Relaxed point defects in GeTe2 (P-3m1)

Each is one defect in a periodic cell, named by the atoms that it adds and removes. Nearby atoms may have rearranged, and its site needn't be the most stable one. Unless it was free, the lattice is the bulk crystal's, which may come from another functional.

One Te vacancy (Ge18Te35), relaxed in r2SCAN+rVV10:
53
Lattice="12.4385 0 0 -6.2193 10.7721 0 24.877 14.3628 10.936" pbc="T T T"
Ge 6.219 3.563 0.033
Ge 4.123 7.195 0.033
Ge 8.316 7.195 0.033
Te 4.103 2.375 1.642
Te 8.336 2.375 1.642
Te 2.035 5.956 1.642
Te 6.219 5.984 1.626
Te 10.403 5.956 1.642
Te 0 9.575 1.579
Te 4.152 9.622 1.642
Te 8.287 9.622 1.642
Te 10.332 8.359 3.73
Te 14.545 8.359 3.73
Te 8.162 12.044 3.709
Te 12.439 12.008 3.73
Te 16.715 12.044 3.709
Te 6.219 15.409 3.709
Te 18.658 8.371 3.793
Te 10.372 15.563 3.793
Te 14.505 15.563 3.793
Ge 12.439 7.124 5.355
Ge 16.568 7.191 5.417
Ge 20.748 7.191 5.417
Ge 10.316 10.801 5.355
Ge 14.561 10.801 5.355
Ge 18.658 10.781 5.414
Ge 12.439 14.343 5.417
Ge 8.285 14.358 5.414
Ge 16.592 14.358 5.414
Te 24.877 9.575 6.814
Te 16.601 9.581 7.012
Te 20.714 9.581 7.012
Te 14.525 13.178 7.012
Te 22.791 13.178 7.012
Te 16.581 16.739 7.012
Te 20.734 16.739 7.012
Te 12.439 16.757 7.018
Te 18.658 13.166 7.054
Te 22.814 15.566 9.286
Te 26.94 15.566 9.286
Te 31.096 15.576 9.285
Te 24.877 19.138 9.286
Te 22.79 22.733 9.285
Te 26.964 22.733 9.285
Te 20.719 19.157 9.353
Te 29.035 19.157 9.353
Te 18.658 22.728 9.353
Ge 24.877 14.234 10.81
Ge 22.692 18.018 10.81
Ge 27.062 18.018 10.81
Ge 29.038 14.354 10.892
Ge 33.154 14.354 10.892
Ge 24.877 21.562 10.892
